Relaxed structures: P63/mmc Ti2AlC(0001) on Fd-3m C(111)

3 cells of Ti2AlC(0001) on 4 of C(111), with [01-10] along [10-1]; the film is strained by −4.8% and −4.8% in the plane and +2.5% along its normal. The learned potential PET-MAD placed the film on the substrate, for up to three pairs of terminations. DFT then relaxed up to 6 Å on each side of the interface, with the rest of the substrate held and the rest of the film rigid, and the same atoms of each slab alone.

The interface (6 Al, 62 C, 4 H and 12 Ti atoms), relaxed in r2SCAN+rVV10:
84
Lattice="5.0329 0 0 -2.5165 4.3586 0 0 0 40.96" pbc="T T F"
H 1.26 0.726 6.742
H 3.776 0.726 6.742
H 0.002 2.905 6.742
H 2.518 2.905 6.742
C 1.259 0.726 7.842
C 3.775 0.726 7.842
C 0 2.905 7.842
C 2.517 2.905 7.842
C 0.001 1.452 8.326
C 2.517 1.452 8.326
C -1.258 3.631 8.326
C 1.259 3.631 8.326
C 0 1.452 9.868
C 2.517 1.452 9.868
C -1.258 3.632 9.868
C 1.258 3.632 9.868
C 0 0 10.381
C 2.517 0 10.381
C -1.258 2.179 10.381
C 1.259 2.179 10.381
C 0 0 11.918
C 2.517 0 11.918
C -1.258 2.179 11.918
C 1.258 2.179 11.918
C 1.258 0.726 12.432
C 3.775 0.726 12.432
C 0 2.906 12.432
C 2.517 2.906 12.432
C 1.258 0.726 13.973
C 3.775 0.726 13.973
C 0 2.906 13.973
C 2.517 2.906 13.973
C 0 1.453 14.487
C 2.517 1.453 14.487
C -1.258 3.632 14.487
C 1.258 3.632 14.487
C 0 1.453 16.028
C 2.517 1.453 16.028
C -1.258 3.632 16.028
C 1.258 3.632 16.028
C 0 0 16.541
C 2.517 0 16.541
C -1.258 2.179 16.541
C 1.258 2.179 16.541
C 2.515 0 18.072
C 5.032 0 18.091
C 1.257 2.182 18.091
C 3.775 2.178 18.094
C 1.264 0.725 18.583
C 3.766 0.721 18.589
C -0.005 2.914 18.59
C 2.517 2.904 18.598
C 1.254 0.727 20.149
C 3.782 0.726 20.154
C -0.001 2.902 20.155
C 2.519 2.904 20.194
C 0.002 1.455 20.596
C 2.522 1.444 20.663
C -1.258 3.64 20.664
C 1.252 3.627 20.665
Ti 2.514 2.893 22.52
Ti -0.002 4.346 22.534
Ti -0.004 1.434 22.676
C 1.679 1.437 23.789
C -0.843 2.894 23.787
C 1.671 4.338 23.796
Ti 3.338 1.438 24.987
Ti 0.841 2.895 24.986
Ti -1.675 4.33 24.988
Al -0.003 1.44 27.294
Al 2.514 2.893 27.294
Al -0.003 4.345 27.294
Ti 3.355 1.435 29.583
Ti 0.838 2.888 29.583
Ti -1.678 4.341 29.583
C 1.676 1.433 30.773
C -0.84 2.886 30.773
C 1.676 4.339 30.773
Ti -0.001 1.434 31.968
Ti 2.516 2.887 31.968
Ti -0.001 4.34 31.968
Al 3.359 1.432 34.243
Al 0.842 2.885 34.243
Al -1.674 4.338 34.243

The strained slab of P63/mmc Ti2AlC(0001) alone (6 Al, 6 C and 12 Ti atoms), relaxed in r2SCAN+rVV10:
24
Lattice="5.0329 0 0 -2.5165 4.3586 0 0 0 25.6" pbc="T T F"
Ti -0.004 1.438 6.966
Ti 2.513 2.891 6.967
Ti -0.004 4.344 6.967
C 1.673 1.438 8.153
C -0.843 2.89 8.153
C 1.673 4.343 8.153
Ti 3.352 1.438 9.352
Ti 0.835 2.891 9.352
Ti -1.681 4.344 9.352
Al -0.005 1.44 11.662
Al 2.511 2.893 11.662
Al -0.005 4.346 11.662
Ti 3.353 1.436 13.951
Ti 0.836 2.889 13.951
Ti -1.68 4.342 13.951
C 1.674 1.434 15.141
C -0.842 2.887 15.141
C 1.674 4.34 15.141
Ti -0.003 1.435 16.337
Ti 2.513 2.888 16.337
Ti -0.003 4.34 16.337
Al 3.356 1.433 18.611
Al 0.84 2.886 18.611
Al -1.677 4.339 18.611
